Relaxed point defects in AgSe6Y4Na3S2 (P2/m)

Each is one defect in a periodic cell, named by the atoms that it adds and removes. Nearby atoms may have rearranged, and its site needn't be the most stable one. Unless it was free, the lattice is the bulk crystal's, which may come from another functional.

One Y vacancy (Ag8Na24S16Se48Y31, charge -3), relaxed in r2SCAN:
127
Lattice="7.1003 -8.209 0.024 7.1003 8.209 0.024 0.0446 0 27.4504" pbc="T T T"
Ag 1.347 0.002 0.729
Ag 8.452 -4.187 0.766
Ag 8.451 4.188 0.766
Ag 8.213 0.002 0.864
Se 2.495 -2.036 1.905
Se 9.556 -2.049 1.948
Se 2.496 2.038 1.907
Se 9.557 2.052 1.948
Se 5.934 -4.141 1.973
Se 5.82 0.001 2.023
Se 13.027 0.002 1.978
Se 5.934 4.144 1.973
Y 7.267 -6.215 3.52
Y 7.072 -2.028 3.509
Y 7.072 2.031 3.509
Y 7.267 6.219 3.52
Y 3.583 -4.011 3.554
Y 10.663 0.001 3.566
Y 3.583 4.015 3.554
Se 11.854 -2.038 5.149
Se 11.854 2.04 5.149
Se 8.326 -4.123 5.163
Se 4.869 -2.185 5.236
Se 1.09 0.002 5.217
Se 8.301 0.002 5.176
Se 4.868 2.188 5.236
Se 8.326 4.126 5.162
Na 2.476 -1.963 6.763
Na 5.843 0.001 6.786
Na 2.476 1.965 6.763
Na 5.972 -4.181 6.897
Na 9.494 -2.076 6.891
Na 12.993 0.001 6.909
Na 9.492 2.08 6.892
Na 5.973 4.182 6.896
Se 7.141 -6.157 8.935
Se 3.587 -4.111 8.922
Se 7.145 -2.053 8.931
Se 3.588 0 8.918
Se 10.686 0 8.939
Se 7.145 2.053 8.932
Se 3.587 4.11 8.921
Se 7.141 6.157 8.935
Y 8.318 -4.104 10.512
Y 4.771 -2.055 10.491
Y 11.871 -2.053 10.527
Y 1.215 0 10.484
Y 8.314 -0.001 10.512
Y 4.77 2.055 10.491
Y 11.871 2.052 10.528
Y 8.318 4.104 10.512
S 5.945 -4.102 12.009
S 2.4 -2.051 11.992
S 9.499 -2.051 12.024
S 5.944 0 12.004
S 13.048 0 12.035
S 2.399 2.051 11.993
S 9.498 2.05 12.023
S 5.945 4.102 12.009
Na 7.135 -6.156 13.705
Na 3.583 -4.103 13.692
Na 7.132 -2.051 13.704
Na 3.582 0 13.689
Na 10.684 0 13.718
Na 7.132 2.05 13.704
Na 3.583 4.102 13.692
Na 7.135 6.155 13.705
S 8.31 -4.106 15.543
S 4.758 -2.052 15.533
S 1.209 0 15.517
S 8.309 0 15.543
S 4.758 2.052 15.533
S 8.31 4.105 15.543
S 11.859 -2.053 15.557
S 11.859 2.052 15.557
Y 5.936 -4.104 16.979
Y 2.381 -2.051 16.969
Y 9.481 -2.053 16.992
Y 5.934 0 16.979
Y 13.037 0 17.004
Y 2.381 2.051 16.969
Y 9.481 2.052 16.992
Y 5.936 4.104 16.979
Se 7.109 -6.156 18.604
Se 10.662 -4.105 18.614
Se 7.109 -2.052 18.604
Se 3.562 0 18.591
Se 10.662 0 18.614
Se 7.109 2.052 18.604
Se 10.662 4.104 18.614
Se 7.108 6.156 18.604
Na 8.288 -4.101 20.518
Na 4.743 -2.052 20.511
Na 11.842 -2.052 20.537
Na 1.188 0 20.492
Na 8.289 0.001 20.518
Na 4.743 2.052 20.511
Na 11.842 2.053 20.538
Na 8.288 4.102 20.518
Se 5.934 -4.099 22.317
Se 2.364 -2.051 22.288
Se 9.465 -2.05 22.316
Se 5.934 0 22.316
Se 13.032 0.001 22.342
Se 2.365 2.052 22.288
Se 9.465 2.051 22.316
Se 5.934 4.1 22.317
Y 10.655 -4.105 23.948
Y 3.559 0.001 23.927
Y 10.655 4.107 23.949
Y 7.095 -6.152 23.996
Y 7.1 -2.043 24.009
Y 10.65 0 23.961
Y 7.1 2.044 24.009
Y 7.095 6.153 23.995
Se 8.313 -4.102 25.521
Se 4.681 -2.051 25.518
Se 11.787 -2.058 25.548
Se 1.213 0 25.491
Se 8.316 0.001 25.543
Se 4.681 2.053 25.517
Se 11.787 2.059 25.548
Se 8.313 4.103 25.521
Ag 5.845 -4.085 26.864
Ag 5.762 0.002 26.92
Ag 12.947 0 26.867
Ag 5.845 4.087 26.865

One Y vacancy (Ag8Na24S16Se48Y31, charge -2, atomic moments summing to 0.7 μB), relaxed in r2SCAN:
127
Lattice="7.1003 -8.209 0.024 7.1003 8.209 0.024 0.0446 0 27.4504" pbc="T T T"
Ag 1.345 0.002 0.747
Ag 8.458 -4.191 0.763
Ag 8.213 0.002 0.833
Ag 8.457 4.193 0.764
Se 2.517 -2.043 1.898
Se 9.549 -2.042 1.921
Se 2.517 2.046 1.899
Se 9.549 2.044 1.921
Se 5.952 -4.167 1.963
Se 5.826 0.001 1.99
Se 13.039 0.001 1.982
Se 5.952 4.169 1.963
Y 7.264 -6.229 3.547
Y 7.075 -2.04 3.511
Y 7.075 2.042 3.511
Y 7.264 6.231 3.547
Y 3.592 -4.029 3.567
Y 10.669 0.001 3.566
Y 3.592 4.032 3.567
Se 11.859 -2.034 5.146
Se 11.859 2.036 5.146
Se 8.321 -4.104 5.158
Se 4.847 -2.175 5.211
Se 1.109 0.001 5.227
Se 8.293 0.001 5.155
Se 4.847 2.178 5.21
Se 8.321 4.107 5.158
Na 2.444 -1.983 6.84
Na 5.836 0.001 6.84
Na 2.444 1.986 6.84
Na 5.948 -4.159 6.948
Na 9.495 -2.068 6.949
Na 9.493 2.071 6.949
Na 5.95 4.16 6.947
Na 13.014 0.001 6.964
Se 7.137 -6.155 8.919
Se 3.582 -4.109 8.905
Se 7.139 -2.051 8.911
Se 3.582 0 8.902
Se 10.682 0 8.922
Se 7.139 2.051 8.911
Se 3.582 4.109 8.904
Se 7.137 6.155 8.919
Y 8.314 -4.102 10.507
Y 4.768 -2.053 10.487
Y 11.867 -2.053 10.522
Y 1.213 0 10.481
Y 8.31 0 10.506
Y 4.767 2.054 10.487
Y 11.867 2.053 10.522
Y 8.314 4.103 10.507
S 5.943 -4.102 11.98
S 2.398 -2.051 11.964
S 9.496 -2.05 11.994
S 5.943 0 11.976
S 13.045 0 12.005
S 2.398 2.052 11.964
S 9.495 2.05 11.994
S 5.943 4.102 11.98
Na 7.139 -6.156 13.714
Na 3.586 -4.103 13.702
Na 7.132 -2.051 13.715
Na 3.588 0 13.7
Na 10.683 0 13.727
Na 7.132 2.051 13.715
Na 3.586 4.103 13.702
Na 7.139 6.157 13.714
S 8.315 -4.105 15.535
S 4.763 -2.052 15.526
S 11.863 -2.052 15.549
S 1.216 0 15.51
S 8.314 0 15.536
S 4.763 2.052 15.526
S 11.863 2.052 15.549
S 8.315 4.105 15.534
Y 5.94 -4.105 16.98
Y 2.385 -2.052 16.969
Y 9.485 -2.053 16.993
Y 5.94 0 16.981
Y 13.041 0 17.003
Y 2.385 2.052 16.969
Y 9.485 2.053 16.993
Y 5.94 4.104 16.98
Se 7.112 -6.157 18.61
Se 10.665 -4.105 18.62
Se 7.112 -2.053 18.61
Se 3.564 0 18.596
Se 10.665 0 18.619
Se 7.112 2.053 18.61
Se 10.665 4.105 18.62
Se 7.112 6.157 18.61
Na 8.286 -4.104 20.503
Na 4.74 -2.052 20.496
Na 11.84 -2.052 20.52
Na 1.186 0 20.479
Na 8.287 0 20.503
Na 4.74 2.052 20.496
Na 11.84 2.052 20.52
Na 8.286 4.104 20.503
Se 5.936 -4.102 22.335
Se 2.361 -2.051 22.304
Se 9.463 -2.05 22.33
Se 5.935 0 22.334
Se 2.361 2.052 22.304
Se 9.462 2.051 22.33
Se 5.936 4.103 22.336
Se 13.033 0 22.362
Y 10.656 -4.104 23.943
Y 3.557 0 23.923
Y 10.656 4.105 23.943
Y 7.095 -6.156 24.002
Y 7.097 -2.045 24.007
Y 10.651 0.001 23.955
Y 7.097 2.046 24.007
Y 7.095 6.157 24.002
Se 8.316 -4.1 25.537
Se 4.676 -2.054 25.525
Se 1.22 0.001 25.515
Se 4.675 2.055 25.525
Se 8.316 4.101 25.537
Se 11.78 -2.055 25.558
Se 8.317 0.001 25.555
Se 11.78 2.056 25.558
Ag 5.847 -4.089 26.84
Ag 5.847 4.09 26.839
Ag 5.77 0 26.874
Ag 12.948 0.001 26.851

One interstitial S atom (Ag8Na24S17Se48Y32, charge -2), relaxed in r2SCAN:
129
Lattice="7.1003 -8.209 0.024 7.1003 8.209 0.024 0.0446 0 27.4504" pbc="T T T"
S 7.123 6.159 0.046
Ag 1.516 0.027 0.619
Ag 8.61 4.076 0.645
Ag 8.422 -4.103 0.667
Ag 8.423 -0.001 0.666
Se 5.948 -4.098 2.028
Se 2.765 -2.053 1.998
Se 9.541 -2.052 2.022
Se 5.948 -0.007 2.027
Se 2.403 2.05 2.016
Se 9.503 2.053 2.04
Se 12.851 0.278 2.088
Se 5.751 3.826 2.064
Y 7.126 6.157 2.932
Y 7.123 -6.153 3.637
Y 3.573 -4.102 3.646
Y 7.138 -2.052 3.567
Y 3.573 -0.004 3.645
Y 7.123 2.048 3.636
Y 10.659 0.006 3.687
Y 3.559 4.098 3.662
Se 11.937 -2.053 5.134
Se 1.145 -0.097 5.075
Se 8.245 4.2 5.099
Se 8.278 -4.092 5.28
Se 4.797 -2.052 5.272
Se 8.277 -0.013 5.281
Se 4.737 2.028 5.307
Se 11.837 2.076 5.332
Na 2.339 -2.053 6.928
Na 5.926 -4.087 7.041
Na 9.529 -2.053 6.998
Na 5.925 -0.018 7.041
Na 13.047 -0.044 6.977
Na 2.331 1.982 6.966
Na 9.431 2.122 6.99
Na 5.946 4.147 6.953
Se 7.12 -6.165 8.927
Se 3.557 -4.097 8.922
Se 7.123 -2.052 8.937
Se 3.557 -0.008 8.922
Se 10.666 0.002 8.935
Se 7.12 2.059 8.927
Se 3.566 4.102 8.912
Se 7.119 6.156 8.928
Y 8.297 -4.105 10.532
Y 4.747 -2.053 10.527
Y 11.845 -2.052 10.543
Y 1.192 -0.003 10.517
Y 8.298 -0.001 10.533
Y 11.847 2.05 10.539
Y 4.747 2.053 10.515
Y 8.293 4.107 10.541
S 5.924 -4.108 11.988
S 2.374 -2.053 11.984
S 9.476 -2.053 12.002
S 5.925 0.003 11.987
S 13.021 0 12.015
S 2.376 2.053 11.975
S 9.476 2.051 11.999
S 5.92 4.104 11.99
Na 7.117 -2.053 13.75
Na 3.573 0.002 13.738
Na 7.118 -6.156 13.751
Na 10.668 -4.108 13.762
Na 10.667 0.002 13.761
Na 7.117 2.05 13.751
Na 10.673 4.102 13.763
Na 7.117 6.156 13.751
S 8.313 -4.108 15.518
S 4.76 -2.053 15.509
S 11.862 -2.053 15.528
S 1.217 0 15.492
S 8.313 0.003 15.518
S 4.758 2.051 15.51
S 11.858 2.052 15.534
S 8.317 4.103 15.516
Y 5.942 -4.107 16.975
Y 2.387 -2.053 16.965
Y 9.486 -2.053 16.981
Y 5.942 0.002 16.976
Y 13.047 -0.002 16.992
Y 2.385 2.051 16.969
Y 9.485 2.053 16.993
Y 5.947 4.105 16.968
Se 7.116 -6.164 18.586
Se 10.679 -4.098 18.588
Se 7.113 -2.053 18.574
Se 3.57 0.002 18.572
Se 10.679 -0.008 18.587
Se 7.116 2.059 18.586
Se 10.671 4.102 18.596
Se 7.116 6.156 18.584
Na 8.313 -4.083 20.47
Na 4.715 -2.053 20.504
Na 1.194 -0.037 20.527
Na 8.313 -0.023 20.47
Na 11.901 1.982 20.539
Na 4.801 2.122 20.515
Na 11.898 -2.053 20.579
Na 8.294 4.139 20.55
Se 5.958 -4.089 22.229
Se 9.444 -2.053 22.249
Se 5.959 -0.016 22.228
Se 9.503 2.021 22.206
Se 2.402 2.083 22.181
Se 2.3 -2.053 22.366
Se 13.091 -0.094 22.433
Se 5.991 4.197 22.408
Y 3.576 0.006 23.818
Y 10.675 4.097 23.843
Y 7.113 -6.146 23.87
Y 10.668 -4.096 23.879
Y 7.099 -2.053 23.947
Y 10.668 -0.01 23.879
Y 7.113 2.041 23.87
Y 7.124 6.157 24.549
Se 1.379 0.278 25.414
Se 8.479 3.826 25.439
Se 8.29 -4.096 25.486
Se 4.691 -2.053 25.486
Se 11.509 -2.053 25.529
Se 8.29 -0.009 25.486
Se 4.732 2.048 25.47
Se 11.832 2.055 25.494
Ag 5.814 -4.097 26.85
Ag 5.815 -0.008 26.849
Ag 12.798 0.047 26.878
Ag 5.7 4.057 26.853

One interstitial S atom (Ag8Na24S17Se48Y32, charge -1, atomic moments summing to 0.8 μB), relaxed in r2SCAN:
129
Lattice="7.1003 -8.209 0.024 7.1003 8.209 0.024 0.0446 0 27.4504" pbc="T T T"
S 7.1 6.157 0.041
Ag 8.427 -4.104 0.674
Ag 1.456 0.03 0.652
Ag 8.428 -0.001 0.674
Ag 8.552 4.071 0.677
Se 5.964 -4.095 2.01
Se 2.733 -2.053 1.986
Se 9.589 -2.053 1.986
Se 5.965 -0.01 2.01
Se 12.937 0.256 2.038
Se 2.462 2.05 1.983
Se 9.562 2.054 2.007
Se 5.836 3.848 2.014
Y 7.161 6.156 3.065
Y 7.175 -2.053 3.545
Y 7.177 -6.127 3.612
Y 3.612 -4.103 3.643
Y 3.612 -0.003 3.642
Y 10.69 0.01 3.647
Y 7.177 2.022 3.612
Y 3.589 4.093 3.623
Se 11.973 -2.052 5.104
Se 1.175 -0.077 5.072
Se 8.276 4.18 5.096
Se 8.33 -4.085 5.244
Se 8.329 -0.02 5.244
Se 4.823 -2.053 5.25
Se 4.781 2.042 5.257
Se 11.882 2.062 5.282
Na 2.351 -2.053 6.964
Na 9.535 -2.053 7.028
Na 13.065 -0.026 7.01
Na 2.376 2.009 6.993
Na 9.476 2.095 7.017
Na 5.964 4.13 6.985
Na 5.957 -4.1 7.052
Na 5.957 -0.004 7.052
Se 7.129 -6.163 8.917
Se 3.569 -4.098 8.903
Se 7.127 -2.053 8.926
Se 3.569 -0.007 8.903
Se 10.676 0.001 8.923
Se 7.128 2.059 8.918
Se 3.576 4.103 8.899
Se 7.12 6.156 8.918
Y 8.305 -4.103 10.528
Y 4.748 -2.052 10.518
Y 11.845 -2.052 10.539
Y 1.203 -0.004 10.509
Y 8.305 -0.002 10.528
Y 4.748 2.052 10.511
Y 11.848 2.052 10.535
Y 8.303 4.108 10.533
S 5.928 -4.107 11.976
S 2.377 -2.052 11.974
S 9.478 -2.053 11.995
S 5.928 0.002 11.976
S 13.026 0 12.002
S 2.377 2.053 11.967
S 9.478 2.051 11.991
S 5.926 4.104 11.978
Na 3.569 0.001 13.738
Na 7.117 -6.156 13.751
Na 10.666 -4.107 13.762
Na 7.117 -2.053 13.751
Na 10.666 0.002 13.762
Na 7.117 2.05 13.752
Na 10.669 4.102 13.762
Na 7.117 6.156 13.751
S 8.308 -4.107 15.529
S 4.757 -2.053 15.512
S 11.858 -2.053 15.533
S 1.211 0 15.504
S 8.309 0.002 15.53
S 4.756 2.051 15.515
S 11.857 2.053 15.539
S 8.311 4.104 15.528
Y 5.932 -4.105 16.98
Y 2.388 -2.053 16.97
Y 9.487 -2.053 16.991
Y 5.932 -0.001 16.98
Y 13.034 -0.003 16.999
Y 2.387 2.053 16.973
Y 9.487 2.052 16.997
Y 5.934 4.107 16.975
Se 7.11 -6.163 18.593
Se 10.669 -4.098 18.608
Se 7.109 -2.053 18.584
Se 3.559 0.001 18.588
Se 10.669 -0.007 18.608
Se 7.11 2.058 18.593
Se 10.66 4.103 18.613
Se 7.115 6.156 18.594
Na 8.286 -4.098 20.456
Na 4.707 -2.053 20.479
Na 11.889 -2.053 20.548
Na 1.169 -0.024 20.501
Na 8.286 -0.007 20.457
Na 11.869 2.009 20.512
Na 4.768 2.095 20.488
Na 8.27 4.128 20.525
Se 2.362 2.063 22.227
Se 5.912 -4.086 22.267
Se 9.42 -2.053 22.263
Se 5.912 -0.02 22.267
Se 9.462 2.04 22.252
Se 2.27 -2.053 22.402
Se 13.063 -0.075 22.439
Se 5.963 4.178 22.415
Y 7.066 -6.127 23.898
Y 10.628 -4.102 23.871
Y 3.551 0.01 23.861
Y 10.628 -0.004 23.871
Y 7.065 2.021 23.898
Y 10.651 4.093 23.885
Y 7.067 -2.053 23.965
Y 7.08 6.156 24.434
Se 8.277 -4.095 25.501
Se 4.652 -2.053 25.523
Se 11.517 -2.053 25.525
Se 8.277 -0.011 25.501
Se 1.303 0.251 25.468
Se 11.78 2.05 25.526
Se 4.68 2.053 25.502
Se 8.403 3.852 25.493
Ag 5.815 -4.104 26.838
Ag 5.815 -0.001 26.838
Ag 5.714 4.066 26.826
Ag 12.814 0.037 26.851

One interstitial Se atom (Ag8Na24S16Se49Y32, charge -2), relaxed in r2SCAN:
129
Lattice="7.1003 -8.209 0.024 7.1003 8.209 0.024 0.0446 0 27.4504" pbc="T T T"
Se 7.106 6.162 0.034
Ag 1.575 0.072 0.596
Ag 8.655 4.027 0.626
Ag 8.429 -4.097 0.658
Ag 8.429 -0.009 0.657
Se 5.96 -4.1 2.035
Se 2.748 -2.055 2.039
Se 9.556 -2.053 2.034
Se 5.96 -0.006 2.033
Se 2.413 2.059 2.036
Se 12.87 0.27 2.134
Se 9.514 2.043 2.061
Se 5.772 3.835 2.108
Y 7.133 6.158 3.037
Y 7.15 -2.053 3.575
Y 7.13 -6.148 3.661
Y 3.591 -4.104 3.662
Y 3.591 -0.004 3.659
Y 10.671 0.003 3.711
Y 7.13 2.042 3.66
Y 3.571 4.1 3.685
Se 1.165 -0.085 5.106
Se 8.264 4.188 5.129
Se 11.946 -2.054 5.17
Se 8.29 -4.088 5.295
Se 4.814 -2.053 5.283
Se 8.288 -0.018 5.296
Se 4.747 2.023 5.326
Se 11.847 2.078 5.353
Na 2.355 -2.054 6.948
Na 9.535 -2.052 7.019
Na 13.061 -0.027 6.999
Na 2.352 1.99 6.987
Na 9.45 2.114 7.012
Na 5.96 4.128 6.974
Na 5.946 -4.088 7.054
Na 5.943 -0.019 7.054
Se 7.127 -6.165 8.934
Se 3.566 -4.096 8.926
Se 7.133 -2.053 8.946
Se 3.566 -0.009 8.927
Se 10.675 0.001 8.941
Se 7.127 2.059 8.935
Se 3.575 4.103 8.917
Se 7.125 6.156 8.933
Y 8.306 -4.107 10.544
Y 4.752 -2.053 10.535
Y 1.201 -0.003 10.526
Y 8.306 0.002 10.545
Y 4.752 2.053 10.525
Y 11.852 2.051 10.549
Y 8.301 4.107 10.55
Y 11.852 -2.053 10.552
S 5.929 -4.108 12
S 2.38 -2.053 11.995
S 9.483 -2.053 12.013
S 5.929 0.003 12
S 13.027 0 12.024
S 2.383 2.052 11.989
S 9.484 2.052 12.013
S 5.926 4.104 12
Na 3.571 0.002 13.744
Na 7.122 -6.157 13.752
Na 10.669 -4.107 13.765
Na 7.122 -2.053 13.752
Na 10.669 0.001 13.765
Na 7.122 2.051 13.752
Na 10.672 4.102 13.768
Na 7.123 6.156 13.752
S 8.306 -4.108 15.514
S 4.759 -2.052 15.495
S 11.863 -2.052 15.515
S 1.209 0 15.491
S 8.307 0.004 15.514
S 4.757 2.053 15.496
S 11.857 2.051 15.52
S 8.309 4.104 15.515
Y 5.927 -4.108 16.964
Y 2.39 -2.053 16.956
Y 9.49 -2.053 16.972
Y 5.927 0.003 16.965
Y 13.032 -0.001 16.984
Y 2.39 2.052 16.96
Y 9.49 2.053 16.984
Y 5.932 4.106 16.96
Se 7.111 -6.164 18.571
Se 10.67 -4.097 18.583
Se 7.108 -2.052 18.56
Se 3.56 0.001 18.568
Se 10.67 -0.008 18.583
Se 7.112 2.059 18.571
Se 10.66 4.103 18.592
Se 7.112 6.157 18.571
Na 8.295 -4.09 20.453
Na 4.706 -2.052 20.482
Na 1.172 -0.024 20.507
Na 8.296 -0.015 20.454
Na 11.885 1.99 20.521
Na 4.785 2.115 20.497
Na 8.273 4.128 20.531
Na 11.885 -2.052 20.561
Se 5.948 -4.086 22.21
Se 9.424 -2.052 22.229
Se 5.949 -0.019 22.209
Se 9.49 2.023 22.186
Se 2.39 2.081 22.16
Se 2.29 -2.053 22.335
Se 13.072 -0.084 22.403
Se 5.972 4.188 22.379
Y 7.103 -6.143 23.846
Y 3.567 0.003 23.792
Y 7.103 2.039 23.847
Y 10.667 4.101 23.818
Y 10.649 -4.097 23.855
Y 7.083 -2.053 23.932
Y 10.649 -0.009 23.856
Y 7.102 6.157 24.471
Se 1.366 0.272 25.373
Se 4.719 2.039 25.448
Se 8.465 3.833 25.4
Se 8.277 -4.097 25.475
Se 4.678 -2.052 25.474
Se 11.5 -2.054 25.481
Se 8.277 -0.008 25.475
Se 11.819 2.064 25.473
Ag 5.81 -4.094 26.852
Ag 5.81 -0.011 26.851
Ag 12.74 0.105 26.903
Ag 5.646 4 26.876

One interstitial Se atom (Ag8Na24S16Se49Y32, charge -1, atomic moments summing to 0.8 μB), relaxed in r2SCAN:
129
Lattice="7.1003 -8.209 0.024 7.1003 8.209 0.024 0.0446 0 27.4504" pbc="T T T"
Se 7.104 6.159 0.034
Ag 1.567 0.069 0.621
Ag 8.432 -4.1 0.668
Ag 8.432 -0.006 0.668
Ag 8.651 4.029 0.65
Se 5.975 -4.097 2.019
Se 2.74 -2.055 2.017
Se 9.595 -2.053 1.999
Se 5.975 -0.009 2.019
Se 9.575 2.039 2.03
Se 2.474 2.063 2.005
Se 5.851 3.848 2.042
Se 12.951 0.256 2.068
Y 7.17 6.157 3.114
Y 7.183 -6.132 3.629
Y 7.185 -2.053 3.555
Y 7.184 2.026 3.628
Y 3.61 4.105 3.645
Y 3.626 -4.102 3.661
Y 3.626 -0.005 3.659
Y 10.711 -0.002 3.67
Se 11.986 -2.053 5.138
Se 1.192 -0.074 5.093
Se 8.292 4.177 5.117
Se 8.337 -4.086 5.253
Se 4.841 -2.053 5.264
Se 8.336 -0.02 5.253
Se 4.789 2.042 5.276
Se 11.889 2.061 5.301
Na 2.364 -2.052 6.981
Na 9.539 -2.053 7.031
Na 13.081 -0.022 7.028
Na 2.383 2.01 7.008
Na 9.483 2.094 7.032
Na 5.98 4.125 7.005
Na 5.966 -4.099 7.06
Na 5.966 -0.005 7.061
Se 7.134 -6.163 8.918
Se 3.573 -4.099 8.909
Se 7.138 -2.053 8.927
Se 3.573 -0.006 8.909
Se 10.681 -0.001 8.926
Se 7.134 2.057 8.918
Se 3.581 4.104 8.902
Se 7.132 6.156 8.92
Y 8.308 -4.107 10.533
Y 4.759 -2.052 10.523
Y 11.858 -2.053 10.544
Y 1.204 -0.001 10.514
Y 8.308 0.002 10.533
Y 4.758 2.053 10.516
Y 11.858 2.051 10.539
Y 8.305 4.104 10.538
S 5.933 -4.107 11.984
S 2.382 -2.053 11.976
S 9.484 -2.053 11.997
S 5.933 0.002 11.984
S 13.031 0.001 12.01
S 2.386 2.052 11.972
S 9.486 2.052 11.997
S 5.931 4.103 11.986
Na 3.572 0.001 13.738
Na 7.119 -6.156 13.751
Na 10.67 -4.106 13.761
Na 7.119 -2.053 13.751
Na 10.67 0.001 13.761
Na 7.119 2.05 13.751
Na 10.672 4.103 13.762
Na 7.119 6.156 13.751
S 8.307 -4.107 15.521
S 4.751 -2.052 15.512
S 11.854 -2.053 15.532
S 1.209 0.001 15.495
S 8.307 0.002 15.521
S 4.75 2.052 15.512
S 11.851 2.052 15.536
S 8.309 4.103 15.519
Y 5.933 -4.106 16.973
Y 2.376 -2.052 16.963
Y 9.476 -2.052 16.984
Y 5.933 0.002 16.973
Y 13.037 -0.001 16.992
Y 2.376 2.051 16.967
Y 9.476 2.053 16.991
Y 5.937 4.105 16.968
Se 7.103 -6.164 18.592
Se 10.666 -4.099 18.596
Se 7.099 -2.052 18.582
Se 3.557 0 18.58
Se 10.667 -0.005 18.597
Se 7.103 2.059 18.592
Se 10.658 4.104 18.604
Se 7.103 6.156 18.59
Na 8.278 -4.101 20.445
Na 8.278 -0.004 20.445
Na 4.696 -2.053 20.473
Na 11.863 -2.053 20.534
Na 1.155 -0.029 20.483
Na 11.858 2.008 20.508
Na 4.757 2.095 20.483
Na 8.256 4.132 20.507
Se 9.396 -2.052 22.249
Se 9.449 2.042 22.235
Se 2.349 2.062 22.21
Se 5.903 -4.084 22.255
Se 5.903 -0.021 22.255
Se 2.254 -2.053 22.372
Se 13.047 -0.075 22.419
Se 5.947 4.179 22.395
Y 3.528 -0.001 23.838
Y 7.055 -6.129 23.881
Y 10.613 -4.098 23.856
Y 10.613 -0.007 23.856
Y 7.055 2.024 23.881
Y 10.628 4.105 23.863
Y 7.054 -2.053 23.956
Y 7.068 6.157 24.396
Se 1.287 0.257 25.441
Se 8.263 -4.096 25.493
Se 4.64 -2.053 25.512
Se 11.505 -2.053 25.5
Se 8.263 -0.009 25.493
Se 4.663 2.037 25.48
Se 11.764 2.067 25.505
Se 8.387 3.848 25.466
Ag 5.807 -4.097 26.844
Ag 5.807 -0.007 26.844
Ag 5.631 4.015 26.85
Ag 12.729 0.089 26.877

One interstitial Na atom (Ag8Na25S16Se48Y32, charge +1), relaxed in r2SCAN:
129
Lattice="7.1003 -8.209 0.024 7.1003 8.209 0.024 0.0446 0 27.4504" pbc="T T T"
Ag 4.136 -3.986 0.026
Na 7.301 -5.577 0.109
Ag 1.407 -0.134 0.68
Ag 8.383 4.057 0.709
Ag 8.314 0.044 0.799
Se 5.913 -4.13 2.049
Se 2.497 -2.121 1.968
Se 9.511 -2.116 2.012
Se 5.89 -0.011 2.004
Se 13.057 0.009 2.029
Se 2.368 2.043 1.986
Se 9.592 2.042 1.979
Se 5.924 4.085 1.995
Y 7.104 -2.073 3.581
Y 3.537 0.002 3.604
Y 10.674 -0.037 3.617
Y 7.155 2.034 3.564
Y 3.558 4.045 3.603
Y 7.152 6.124 3.565
Y 7.135 -6.171 3.68
Y 3.596 -4.14 3.683
Se 8.299 -4.099 5.22
Se 4.753 -2.054 5.219
Se 11.861 -2.086 5.186
Se 1.191 -0.05 5.196
Se 8.298 -0.024 5.176
Se 4.769 2.023 5.183
Se 8.284 4.078 5.21
Se 11.846 1.999 5.27
Na 5.948 -4.113 7.112
Na 2.386 -2.082 7.094
Na 9.501 -2.06 7.104
Na 5.945 -0.018 7.098
Na 13.037 -0.041 7.135
Na 2.401 2.041 7.086
Na 9.473 2.018 7.118
Na 5.937 4.08 7.092
Se 7.129 -6.171 8.927
Se 3.577 -4.12 8.916
Se 7.13 -2.062 8.93
Se 3.577 -0.011 8.913
Se 10.676 -0.018 8.94
Se 7.127 2.039 8.931
Se 3.58 4.093 8.913
Se 7.127 6.138 8.931
Y 4.756 -2.062 10.546
Y 1.21 -0.014 10.536
Y 4.753 2.039 10.549
Y 8.311 -4.116 10.561
Y 11.856 -2.066 10.576
Y 8.311 -0.015 10.564
Y 11.856 2.036 10.57
Y 8.311 4.091 10.56
S 5.935 -4.117 12.001
S 2.386 -2.066 11.995
S 9.487 -2.064 12.022
S 5.938 -0.011 12.005
S 13.04 -0.012 12.03
S 2.385 2.039 11.995
S 9.486 2.042 12.02
S 5.941 4.09 12.004
Na 7.142 -6.159 13.772
Na 3.593 -4.108 13.761
Na 7.141 -2.057 13.771
Na 3.595 -0.003 13.758
Na 10.695 -0.002 13.782
Na 7.141 2.049 13.773
Na 3.596 4.101 13.756
Na 7.141 6.152 13.771
S 8.336 -4.101 15.549
S 4.781 -2.049 15.537
S 1.232 0.001 15.522
S 8.334 0.002 15.546
S 4.779 2.056 15.538
S 8.329 4.107 15.548
S 11.881 -2.051 15.562
S 11.88 2.053 15.56
Y 5.958 -4.103 16.985
Y 2.407 -2.049 16.973
Y 9.509 -2.048 17
Y 5.961 0.004 16.984
Y 13.061 0.005 17.011
Y 2.406 2.054 16.977
Y 9.508 2.056 16.998
Y 5.959 4.106 16.99
Se 7.137 -6.151 18.623
Se 3.586 -4.097 18.608
Se 7.139 -2.047 18.619
Se 3.591 0.003 18.607
Se 10.69 0.006 18.634
Se 7.142 2.053 18.621
Se 3.591 4.109 18.611
Se 7.139 6.16 18.622
Na 8.334 -4.088 20.434
Na 4.774 -2.027 20.418
Na 1.232 0.007 20.408
Na 8.333 0.004 20.445
Na 4.79 2.054 20.429
Na 11.862 2.076 20.443
Na 8.332 4.107 20.438
Na 11.877 -2.031 20.454
Se 5.956 -4.063 22.305
Se 2.402 -2.032 22.324
Se 2.421 2.046 22.296
Se 5.978 4.13 22.344
Se 9.515 -2.001 22.372
Se 5.961 0.016 22.367
Se 13.049 0.02 22.375
Se 9.497 2.061 22.372
Y 7.13 -6.116 23.868
Y 3.605 -4.087 23.896
Y 10.669 -4.1 23.898
Y 3.599 -0.003 23.948
Y 7.13 -2.035 23.963
Y 10.698 0.056 23.982
Y 7.098 2.088 23.971
Y 7.15 6.185 23.953
Se 8.314 -4.103 25.461
Se 1.215 0.066 25.526
Se 8.352 4.131 25.541
Se 4.741 -2.094 25.579
Se 11.858 -2.056 25.577
Se 8.325 0.053 25.577
Se 4.69 2.072 25.551
Se 11.893 2.135 25.632
Ag 5.867 4.042 26.849
Ag 9.488 -2.204 26.867
Ag 5.741 0 26.856
Ag 12.906 -0.016 26.893
